Relaxed structures: Fm-3m Cu(111) on Fm-3m TaN(100)

9 cells of Cu(111) on 5 of TaN(100), with [1-21] along [001]; the film is strained by +0.4% and −3.4% in the plane and +1.1% along its normal. The learned potential PET-MAD placed the film on the substrate, for up to three pairs of terminations. DFT then relaxed up to 6 Å on each side of the interface, with the rest of the substrate held and the rest of the film rigid, and the same atoms of each slab alone.

The interface (54 Cu, 30 N and 30 Ta atoms), relaxed in r2SCAN+rVV10:
114
Lattice="3.1032 3.1032 0 -9.3095 6.2063 0 0 0 38.4" pbc="T T F"
N -3.381 3.003 7.138
N -0.277 3.003 7.138
N 2.826 3.003 7.138
N -6.484 6.106 7.138
N -3.381 6.106 7.138
Ta -1.831 1.448 7.499
Ta 1.273 1.448 7.499
Ta -4.934 4.551 7.499
Ta -1.831 4.551 7.499
Ta -4.934 7.654 7.499
Ta -3.341 3.025 9.424
Ta -0.238 3.025 9.424
Ta 2.865 3.025 9.424
Ta -6.444 6.128 9.424
Ta -3.341 6.128 9.424
N -1.789 1.476 9.675
N 1.314 1.476 9.675
N -4.892 4.58 9.675
N -1.789 4.58 9.675
N -4.892 7.683 9.675
N -3.404 3.011 11.679
N -0.301 3.011 11.679
N 2.802 3.011 11.679
N -6.507 6.114 11.679
N -3.404 6.114 11.679
Ta -1.844 1.462 11.89
Ta 1.259 1.462 11.89
Ta -4.947 4.565 11.89
Ta -1.844 4.565 11.89
Ta -4.947 7.668 11.89
Ta -0.167 3.132 13.948
Ta -3.175 6.13 13.92
Ta -6.451 6.323 13.915
N 1.043 1.327 13.993
N -1.672 1.595 13.98
Ta -3.485 2.912 13.964
Ta 2.755 2.89 13.96
N -1.983 4.316 13.994
N -4.87 4.747 13.995
N -4.725 7.731 13.996
Ta -1.882 1.408 16.122
Ta 1.397 1.541 16.103
Ta -4.875 4.444 16.105
Ta -1.74 4.683 16.101
Ta -5.046 7.722 16.107
N -0.306 2.98 16.224
N -6.457 6.074 16.186
N -3.415 6.136 16.189
N -3.243 3.071 16.267
N 2.884 3.144 16.266
N -1.837 1.45 18.209
N 1.337 1.503 18.186
N -4.918 4.578 18.178
N -1.774 4.629 18.189
N -4.908 7.683 18.183
Ta -0.292 2.993 18.623
Ta -3.309 3.081 18.643
Ta 2.883 3.071 18.647
Ta -6.45 6.135 18.611
Ta -3.373 6.124 18.637
Cu -0.102 1.348 20.928
Cu -1.827 3.059 20.926
Cu 0.601 3.764 20.938
Cu -5.964 4.115 20.932
Cu -3.561 4.765 20.921
Cu -1.169 5.456 20.931
Cu -7.713 5.811 20.91
Cu -5.259 6.508 20.922
Cu -7.013 8.204 20.933
Cu -1.521 1.647 23.035
Cu 0.892 2.331 23.026
Cu -3.249 3.361 23.017
Cu -0.836 4.053 23.023
Cu -4.968 5.088 23.029
Cu -2.567 5.78 23.018
Cu -9.115 6.127 23.015
Cu -6.694 6.804 23.015
Cu -4.286 7.508 23.024
Cu -0.549 2.647 25.102
Cu 1.86 3.336 25.1
Cu -4.69 3.677 25.095
Cu -2.279 4.37 25.091
Cu 0.136 5.058 25.099
Cu -6.411 5.402 25.099
Cu -4.001 6.098 25.1
Cu -8.137 7.124 25.092
Cu -5.728 7.819 25.092
Cu -0.245 1.241 27.174
Cu -1.969 2.965 27.174
Cu 0.445 3.654 27.174
Cu -3.693 4.689 27.174
Cu -1.279 5.378 27.174
Cu -7.831 5.723 27.174
Cu -5.417 6.412 27.174
Cu -3.003 7.102 27.174
Cu -7.141 8.136 27.174
Cu -1.646 1.563 29.224
Cu 0.767 2.253 29.224
Cu -3.37 3.287 29.224
Cu -0.957 3.977 29.224
Cu -5.094 5.011 29.224
Cu -2.681 5.701 29.224
Cu -6.818 6.735 29.224
Cu -4.404 7.425 29.224
Cu -6.128 9.149 29.224
Cu -0.629 2.581 31.274
Cu 1.785 3.27 31.274
Cu -4.766 3.615 31.274
Cu -2.353 4.305 31.274
Cu 0.061 4.994 31.274
Cu -6.49 5.339 31.274
Cu -4.077 6.029 31.274
Cu -8.214 7.063 31.274
Cu -5.801 7.753 31.274

The slab of Fm-3m TaN(100) alone (30 N and 30 Ta atoms), relaxed in r2SCAN+rVV10:
60
Lattice="3.1032 3.1032 0 -9.3095 6.2063 0 0 0 25.6" pbc="T T F"
N -3.381 3.003 7.037
N -0.277 3.003 7.037
N 2.826 3.003 7.037
N -6.484 6.106 7.037
N -3.381 6.106 7.037
Ta -1.831 1.448 7.398
Ta 1.273 1.448 7.398
Ta -4.934 4.551 7.398
Ta -1.831 4.551 7.398
Ta -4.934 7.654 7.398
Ta -3.341 3.025 9.323
Ta -0.238 3.025 9.323
Ta 2.865 3.025 9.323
Ta -6.444 6.128 9.323
Ta -3.341 6.128 9.323
N -1.789 1.476 9.574
N 1.314 1.476 9.574
N -4.892 4.58 9.574
N -1.789 4.58 9.574
N -4.892 7.683 9.574
N -3.404 3.011 11.578
N -0.301 3.011 11.578
N 2.802 3.011 11.578
N -6.507 6.114 11.578
N -3.404 6.114 11.578
Ta -1.844 1.462 11.789
Ta 1.259 1.462 11.789
Ta -4.947 4.565 11.789
Ta -1.844 4.565 11.789
Ta -4.947 7.668 11.789
Ta 0.023 0.094 13.753
Ta -3.085 3.206 13.753
Ta 0.019 3.195 13.753
Ta -6.194 6.31 13.754
Ta -3.081 6.291 13.753
N -1.546 1.639 14.036
N 1.561 1.645 14.045
N -4.653 4.743 14.037
N -1.537 4.744 14.043
N -4.643 7.845 14.038
N -0.048 0.048 16.026
N -0.072 3.137 16.026
N -3.147 3.157 16.027
N -6.268 6.249 16.027
N -3.168 6.237 16.022
Ta -1.624 1.587 16.241
Ta 1.492 1.613 16.247
Ta -4.726 4.694 16.242
Ta -1.598 4.716 16.244
Ta -4.713 7.801 16.241
Ta 0.032 0.14 18.165
Ta -3.081 3.243 18.165
Ta 0.035 3.242 18.167
Ta -6.175 6.353 18.165
Ta -3.074 6.354 18.163
N -1.532 1.686 18.555
N 1.574 1.687 18.572
N -4.634 4.792 18.561
N -1.534 4.788 18.564
N -4.633 7.895 18.563

The strained slab of Fm-3m Cu(111) alone (54 Cu atoms), relaxed in r2SCAN+rVV10:
54
Lattice="3.1032 3.1032 0 -9.3095 6.2063 0 0 0 24" pbc="T T F"
Cu -0.086 1.33 6.834
Cu -1.81 3.054 6.833
Cu 0.604 3.743 6.833
Cu -5.947 4.089 6.833
Cu -3.534 4.778 6.833
Cu -1.12 5.468 6.833
Cu -7.671 5.813 6.833
Cu -5.257 6.502 6.833
Cu -6.981 8.226 6.833
Cu -1.491 1.652 8.891
Cu 0.922 2.342 8.892
Cu -3.215 3.376 8.891
Cu -0.802 4.066 8.891
Cu -4.939 5.1 8.891
Cu -2.526 5.79 8.891
Cu -9.077 6.135 8.892
Cu -6.663 6.824 8.891
Cu -4.25 7.514 8.891
Cu -2.921 1.969 10.955
Cu -0.508 2.658 10.955
Cu 1.906 3.348 10.956
Cu -4.645 3.692 10.955
Cu -2.232 4.382 10.955
Cu -6.369 5.416 10.956
Cu -3.956 6.106 10.956
Cu -8.093 7.141 10.956
Cu -5.679 7.83 10.955
Cu -0.189 1.254 13.026
Cu -1.913 2.978 13.026
Cu 0.5 3.667 13.026
Cu -3.637 4.702 13.026
Cu -1.224 5.391 13.026
Cu -7.775 5.736 13.026
Cu -5.361 6.426 13.026
Cu -2.947 7.115 13.026
Cu -7.085 8.15 13.026
Cu -1.59 1.576 15.076
Cu 0.823 2.266 15.076
Cu -3.314 3.3 15.076
Cu -0.901 3.99 15.076
Cu -5.038 5.024 15.076
Cu -2.625 5.714 15.076
Cu -6.762 6.748 15.076
Cu -4.349 7.438 15.076
Cu -6.073 9.162 15.076
Cu -0.573 2.594 17.126
Cu 1.841 3.284 17.126
Cu -4.71 3.628 17.126
Cu -2.297 4.318 17.126
Cu 0.117 5.008 17.126
Cu -6.435 5.352 17.126
Cu -4.021 6.042 17.126
Cu -8.158 7.076 17.126
Cu -5.745 7.766 17.126
